Relaxed crystal structures

CsRbPb2 (I41/acd), relaxed in r2SCAN+rVV10:
{"group": "I4_1/acd", "origin": 2, "cell": {"a": 11.987, "c": 19.883}, "sites": [["Pb", "32g", 0.0623, 0.1374, 0.9304], ["Rb", "16e", 0.3618, 0, 0.25], ["Cs", "16f", 0.3841, 0.6341, 0.125]]}

Cs7NaPb8 (Pa-3), relaxed in r2SCAN+rVV10:
{"group": "Pa-3", "cell": {"a": 14.575}, "sites": [["Na", "4a", 0, 0, 0], ["Cs", "4b", 0.5, 0.5, 0.5], ["Cs", "24d", 0.9596, 0.2766, 0.3143], ["Pb", "8c", 0.2058, 0.2058, 0.2058], ["Pb", "24d", 0.2103, 0.0676, 0.0496]]}

Cs6CdPb8 (Pa-3), relaxed in r2SCAN+rVV10:
{"group": "Pa-3", "cell": {"a": 14.591}, "sites": [["Cd", "4a", 0, 0, 0], ["Cs", "24d", 0.9548, 0.2503, 0.3294], ["Pb", "8c", 0.194, 0.194, 0.194], ["Pb", "24d", 0.197, 0.0758, 0.0236]]}

Cs7CuPb8 (Pa-3), relaxed in r2SCAN+rVV10:
{"group": "Pa-3", "cell": {"a": 14.395}, "sites": [["Cu", "4a", 0, 0, 0], ["Cs", "4b", 0.5, 0.5, 0.5], ["Cs", "24d", 0.9496, 0.2694, 0.3026], ["Pb", "8c", 0.191, 0.191, 0.191], ["Pb", "24d", 0.1927, 0.0463, 0.0347]]}

Cs4Pb3Ge (P-43n), relaxed in r2SCAN+rVV10:
{"group": "P-43n", "cell": {"a": 14.39}, "sites": [["Cs", "8e", 0.3405, 0.3405, 0.3405], ["Cs", "24i", 0.3244, 0.1395, 0.0671], ["Ge", "8e", 0.0631, 0.0631, 0.0631], ["Pb", "24i", 0.0677, 0.3249, 0.4166]]}

Cs7LiPb8 (Pa-3), relaxed in r2SCAN+rVV10:
{"group": "Pa-3", "cell": {"a": 14.497}, "sites": [["Li", "4a", 0, 0, 0], ["Cs", "4b", 0.5, 0.5, 0.5], ["Cs", "24d", 0.9559, 0.2742, 0.3103], ["Pb", "8c", 0.2001, 0.2001, 0.2001], ["Pb", "24d", 0.2032, 0.0598, 0.0438]]}

Cs6RbNaPb8 (Pa-3), relaxed in r2SCAN+rVV10:
{"group": "Pa-3", "cell": {"a": 14.547}, "sites": [["Na", "4a", 0, 0, 0], ["Rb", "4b", 0.5, 0.5, 0.5], ["Cs", "24d", 0.9597, 0.2773, 0.3143], ["Pb", "8c", 0.2062, 0.2062, 0.2062], ["Pb", "24d", 0.211, 0.0673, 0.0502]]}

Cs5InPb8 (R-3m), relaxed in r2SCAN+rVV10:
{"group": "R-3m", "cell": {"a": 7.264, "c": 39.144}, "sites": [["In", "3a", 0, 0, 0], ["Cs", "3b", 0, 0, 0.5], ["Cs", "6c", 0, 0, 0.3197], ["Cs", "6c", 0, 0, 0.2205], ["Pb", "6c", 0, 0, 0.1244], ["Pb", "18h", 0.1505, 0.8495, 0.0641]]}

Cs4RbInPb8 (R-3m), relaxed in r2SCAN+rVV10:
{"group": "R-3m", "cell": {"a": 7.244, "c": 39.047}, "sites": [["In", "3a", 0, 0, 0], ["Rb", "3b", 0, 0, 0.5], ["Cs", "6c", 0, 0, 0.3196], ["Cs", "6c", 0, 0, 0.2205], ["Pb", "6c", 0, 0, 0.1248], ["Pb", "18h", 0.151, 0.849, 0.0643]]}

Cs7AgPb8 (Pa-3), relaxed in r2SCAN+rVV10:
{"group": "Pa-3", "cell": {"a": 14.439}, "sites": [["Ag", "4a", 0, 0, 0], ["Cs", "4b", 0.5, 0.5, 0.5], ["Cs", "24d", 0.9551, 0.2761, 0.3089], ["Pb", "8c", 0.1984, 0.1984, 0.1984], ["Pb", "24d", 0.202, 0.0557, 0.0427]]}

Cs7LiPb8 (C2/c), relaxed in r2SCAN+rVV10:
{"group": "I2/a", "cell": {"a": 11.751, "b": 12.859, "c": 19.251, "beta": 82.66}, "sites": [["Li", "4e", 0.75, 0.2182, 0], ["Cs", "4e", 0.25, 0.3811, 0], ["Cs", "8f", 0.1372, -0.003, 0.7582], ["Cs", "8f", 0.5811, 0.364, 0.8709], ["Cs", "8f", 0.3501, 0.0961, 0.8897], ["Pb", "8f", 0.0152, 0.164, 0.9467], ["Pb", "8f", 0.9121, 0.3802, 0.9263], ["Pb", "8f", 0.1047, 0.2981, 0.8151], ["Pb", "8f", 0.8619, 0.1994, 0.83]]}

Cs7LiPb8 (C2/c), relaxed in r2SCAN+rVV10:
{"group": "C2/c", "cell": {"a": 16.389, "b": 17.184, "c": 13.159, "beta": 129.18}, "sites": [["Li", "4e", 0, 0.4533, 0.25], ["Cs", "4e", 0, 0.7245, 0.25], ["Cs", "8f", 0.6162, 0.3756, 0.7486], ["Cs", "8f", 0.8133, 0.925, -0.0033], ["Cs", "8f", 0.9193, 0.3145, -0.0168], ["Pb", "8f", 0.8828, 0.0942, 0.857], ["Pb", "8f", 0.7, 0.1448, 0.853], ["Pb", "8f", 0.7119, 0.205, 0.6422], ["Pb", "8f", 0.6541, 0.0328, 0.6347]]}
